Relaxed structures: CuPd(110) on TiO2(110) (rutile structure)

The metal film is strained to fit the substrate, and the learned potential PET-MAD placed it. DFT then relaxed the substrate's upper half and the film's two nearest planes, with the rest of the film rigid.

The substrate's slab alone (60 O and 30 Ti atoms), relaxed in r2SCAN+rVV10:
90
Lattice="-6.4818 2.9518 0 -6.4818 -11.8073 0 0 0 28.1901" pbc="T T F"
O -9.721 -8.846 5.5
O -9.721 -5.894 5.5
O -3.239 -5.894 5.5
O -3.239 -2.942 5.5
O -3.239 0.01 5.5
Ti -9.721 -10.316 6.58
O -7.681 -10.323 6.554
O -11.76 -7.372 6.556
Ti -9.721 -7.364 6.58
O -7.681 -7.371 6.554
O -5.279 -7.372 6.556
Ti -9.721 -4.412 6.58
O -7.681 -4.42 6.554
O -5.279 -4.42 6.556
Ti -3.239 -4.412 6.58
O -7.681 -1.468 6.554
O -5.279 -1.468 6.556
Ti -3.239 -1.46 6.58
O -1.199 -1.468 6.554
O -5.279 1.484 6.556
Ti -12.962 -8.854 6.844
Ti -6.48 -8.854 6.844
Ti -6.48 -5.902 6.844
Ti -6.48 -2.95 6.844
Ti -6.48 0.002 6.844
O -9.721 -8.854 8.021
O -9.721 -5.902 8.021
O -9.721 -2.95 8.021
O -3.239 -2.95 8.021
O -3.239 0.001 8.021
O -6.481 -11.806 8.69
O -6.481 -8.854 8.69
O -6.481 -5.902 8.69
O -6.481 -2.95 8.69
O -6.481 0.002 8.69
O -8.454 -10.331 9.963
Ti -6.482 -10.331 9.963
Ti -9.723 -8.855 9.963
O -10.991 -7.38 9.963
O -8.454 -7.38 9.963
Ti -6.482 -7.38 9.963
O -4.509 -7.38 9.963
Ti -9.723 -5.904 9.963
Ti -3.241 -5.904 9.963
O -8.454 -4.428 9.963
Ti -6.482 -4.428 9.963
O -4.509 -4.428 9.963
Ti -3.241 -2.952 9.963
O -8.454 -1.476 9.963
Ti -6.482 -1.476 9.963
O -4.509 -1.476 9.963
O -1.972 -1.476 9.963
Ti -3.241 0 9.963
Ti -6.482 1.476 9.963
O -4.509 1.476 9.963
O -6.482 -11.806 11.236
O -6.482 -8.854 11.236
O -6.482 -5.902 11.236
O -6.482 -2.95 11.236
O -6.482 0.001 11.236
O -9.722 -8.861 11.905
O -9.722 -5.909 11.905
O -9.722 -2.957 11.905
O -3.24 -2.957 11.905
O -3.24 -0.005 11.905
Ti -6.481 -11.803 13.083
Ti -6.481 -8.852 13.083
Ti -6.481 -5.9 13.083
Ti -6.481 -2.948 13.083
Ti -6.481 0.004 13.083
Ti -9.722 -10.313 13.346
Ti -9.722 -7.361 13.346
Ti -9.722 -4.409 13.346
Ti -3.24 -4.409 13.346
Ti -3.24 -1.457 13.346
O -7.682 -10.328 13.371
O -11.761 -7.376 13.37
O -7.682 -7.376 13.371
O -5.279 -7.376 13.37
O -7.682 -4.425 13.371
O -5.279 -4.425 13.37
O -7.682 -1.473 13.371
O -5.279 -1.473 13.37
O -1.2 -1.473 13.371
O -5.279 1.479 13.37
O -9.722 -8.849 14.428
O -9.722 -5.897 14.428
O -3.24 -5.897 14.428
O -3.24 -2.945 14.428
O -3.24 0.007 14.428

The strained film alone (32 Cu and 32 Pd atoms), relaxed in r2SCAN+rVV10:
64
Lattice="-6.4818 2.9518 0 -6.4818 -11.8073 0 0 0 28.1901" pbc="T T F"
Cu -7.153 -10.3 16.732
Pd -9.583 -10.115 16.685
Pd -6.342 -7.902 16.685
Cu -8.773 -7.717 16.732
Pd -11.204 -7.533 16.685
Cu -5.532 -5.503 16.732
Pd -7.963 -5.319 16.685
Cu -10.394 -5.134 16.732
Cu -2.291 -3.289 16.732
Pd -4.722 -3.105 16.685
Cu -7.153 -2.92 16.732
Pd -9.583 -2.736 16.685
Pd -1.481 -0.891 16.685
Cu -3.912 -0.706 16.732
Pd -6.342 -0.522 16.685
Cu -5.532 1.876 16.732
Cu -5.531 -9.192 18.777
Pd -7.962 -9.008 18.805
Cu -10.392 -8.823 18.777
Pd -12.823 -8.639 18.805
Pd -4.721 -6.794 18.805
Cu -7.152 -6.61 18.777
Pd -9.582 -6.425 18.805
Cu -3.911 -4.396 18.777
Pd -6.341 -4.211 18.805
Cu -8.772 -4.027 18.777
Pd -3.1 -1.997 18.805
Cu -5.531 -1.813 18.777
Pd -7.962 -1.628 18.805
Cu -2.29 0.401 18.777
Pd -4.721 0.586 18.805
Cu -7.152 0.77 18.777
Cu -7.15 -10.298 20.908
Pd -9.58 -10.113 20.908
Pd -6.34 -7.9 20.908
Cu -8.77 -7.715 20.908
Pd -11.201 -7.531 20.908
Cu -5.529 -5.501 20.908
Pd -7.96 -5.317 20.908
Cu -10.391 -5.132 20.908
Cu -2.288 -3.287 20.908
Pd -4.719 -3.103 20.908
Cu -7.15 -2.918 20.908
Pd -9.58 -2.734 20.908
Pd -1.478 -0.889 20.908
Cu -3.909 -0.704 20.908
Pd -6.34 -0.52 20.908
Cu -5.529 1.878 20.908
Cu -5.529 -9.191 23.005
Pd -7.96 -9.006 23.005
Cu -10.391 -8.822 23.005
Pd -12.821 -8.637 23.005
Pd -4.719 -6.793 23.005
Cu -7.15 -6.608 23.005
Pd -9.58 -6.424 23.005
Cu -3.909 -4.394 23.005
Pd -6.34 -4.21 23.005
Cu -8.77 -4.025 23.005
Pd -3.099 -1.996 23.005
Cu -5.529 -1.811 23.005
Pd -7.96 -1.627 23.005
Cu -2.288 0.403 23.005
Pd -4.719 0.587 23.005
Cu -7.15 0.772 23.005
